Relaxed crystal structures

Cs2RbInBr6 (Fm-3m), relaxed in r2SCAN+rVV10:
{"group": "Fm-3m", "cell": {"a": 11.645}, "sites": [["Cs", "8c", 0.25, 0.25, 0.25], ["Rb", "4a", 0, 0, 0], ["In", "4b", 0.5, 0.5, 0.5], ["Br", "24e", 0.2712, 0, 0]]}

Rb2AgInBr6 (P21/c), relaxed in r2SCAN+rVV10:
{"group": "P2_1/n", "cell": {"a": 7.51, "b": 7.691, "c": 10.908, "beta": 90.47}, "sites": [["In", "2a", 0, 0, 0], ["Ag", "2d", 0, 0, 0.5], ["Rb", "4e", 0.5195, 0.9401, 0.2497], ["Br", "4e", 0.0609, -0.004, 0.2431], ["Br", "4e", 0.7075, 0.1973, 0.032], ["Br", "4e", 0.1965, 0.292, 0.9734]]}

RbInSn2Br6 (Pmc21), relaxed in r2SCAN+rVV10:
{"group": "Pmc2_1", "cell": {"a": 11.118, "b": 7.415, "c": 8.395}, "sites": [["Sn", "4c", 0.2569, 0.259, 0], ["Rb", "2a", 0, 0.7164, 0.1095], ["In", "2b", 0.5, 0.7938, 0.9262], ["Br", "2a", 0, 0.8391, 0.4978], ["Br", "2b", 0.5, 0.5952, 0.5576], ["Br", "4c", 0.1999, 0.4269, 0.3315], ["Br", "4c", 0.3068, 0.0997, 0.7001]]}

CsInSn2Br6 (Pmc21), relaxed in r2SCAN+rVV10:
{"group": "Pmc2_1", "cell": {"a": 11.338, "b": 7.466, "c": 8.425}, "sites": [["Sn", "4c", 0.2599, 0.2558, 0], ["Cs", "2a", 0, 0.7197, 0.0962], ["In", "2b", 0.5, 0.7871, 0.924], ["Br", "2a", 0, 0.8056, 0.5121], ["Br", "2b", 0.5, 0.6153, 0.5502], ["Br", "4c", 0.2193, 0.4287, 0.3257], ["Br", "4c", 0.3103, 0.0885, 0.7022]]}

CsInSn2Br6 (Pmn21), relaxed in r2SCAN+rVV10:
{"group": "Pmn2_1", "cell": {"a": 11.342, "b": 8.885, "c": 7.09}, "sites": [["Sn", "4b", 0.2548, 0.7495, 0.505], ["Cs", "2a", 0, 0.8409, 0.9301], ["In", "2a", 0, 0.3644, 0.5493], ["Br", "2a", 0, 0.2186, 0.1179], ["Br", "2a", 0, 0.715, 0.4092], ["Br", "4b", 0.2022, 0.1066, 0.6675], ["Br", "4b", 0.1956, 0.5236, 0.8512]]}

Rb2AgInBr6 (I4/m), relaxed in r2SCAN+rVV10:
{"group": "I4/m", "cell": {"a": 7.51, "c": 11.231}, "sites": [["In", "2a", 0, 0, 0], ["Ag", "2b", 0, 0, 0.5], ["Rb", "4d", 0, 0.5, 0.25], ["Br", "4e", 0, 0, 0.2406], ["Br", "8h", 0.1894, 0.3028, 0]]}

Rb2CuInBr6 (R3), relaxed in r2SCAN+rVV10:
{"group": "R3", "cell": {"a": 7.619, "c": 18.694}, "sites": [["In", "3a", 0, 0, 0], ["Cu", "3a", 0, 0, 0.4375], ["Rb", "3a", 0, 0, 0.2524], ["Rb", "3a", 0, 0, 0.7572], ["Br", "9b", 0.2059, 0.8907, 0.0992], ["Br", "9b", 0.7874, 0.1242, 0.9301]]}

Cs2CuInBr6 (R-3m), relaxed in r2SCAN+rVV10:
{"group": "R-3m", "cell": {"a": 7.592, "c": 37.704}, "sites": [["In", "3a", 0, 0, 0], ["In", "3b", 0, 0, 0.5], ["Cu", "6c", 0, 0, 0.413], ["Cs", "6c", 0, 0, 0.1246], ["Cs", "6c", 0, 0, 0.2926], ["Br", "18h", 0.1633, 0.8367, 0.4576], ["Br", "18h", 0.165, 0.835, 0.6247]]}

Rb2AgInBr6 (Pmc21), relaxed in r2SCAN+rVV10:
{"group": "Pmc2_1", "cell": {"a": 4.175, "b": 15.759, "c": 9.4}, "sites": [["In", "2a", 0, 0.8069, 0.167], ["Ag", "2b", 0.5, 0.6807, 0.8196], ["Rb", "2a", 0, 0.5737, 0.4753], ["Rb", "2b", 0.5, 0.9161, 0.6032], ["Br", "2a", 0, 0.9524, 0.3042], ["Br", "2a", 0, 0.2402, 0.1767], ["Br", "2a", 0, 0.6626, 0.0433], ["Br", "2b", 0.5, 0.5186, 0.7415], ["Br", "2b", 0.5, 0.246, 0.8422], ["Br", "2b", 0.5, 0.8679, 0.9961]]}

Rb2AgInBr6 (R-3), relaxed in r2SCAN+rVV10:
{"group": "R-3", "cell": {"a": 7.652, "c": 38.323}, "sites": [["In", "3a", 0, 0, 0], ["In", "3b", 0, 0, 0.5], ["Ag", "6c", 0, 0, 0.4139], ["Rb", "6c", 0, 0, 0.1249], ["Rb", "6c", 0, 0, 0.2955], ["Br", "18f", 0.1995, 0.8647, 0.4603], ["Br", "18f", 0.2221, 0.8796, 0.6262]]}
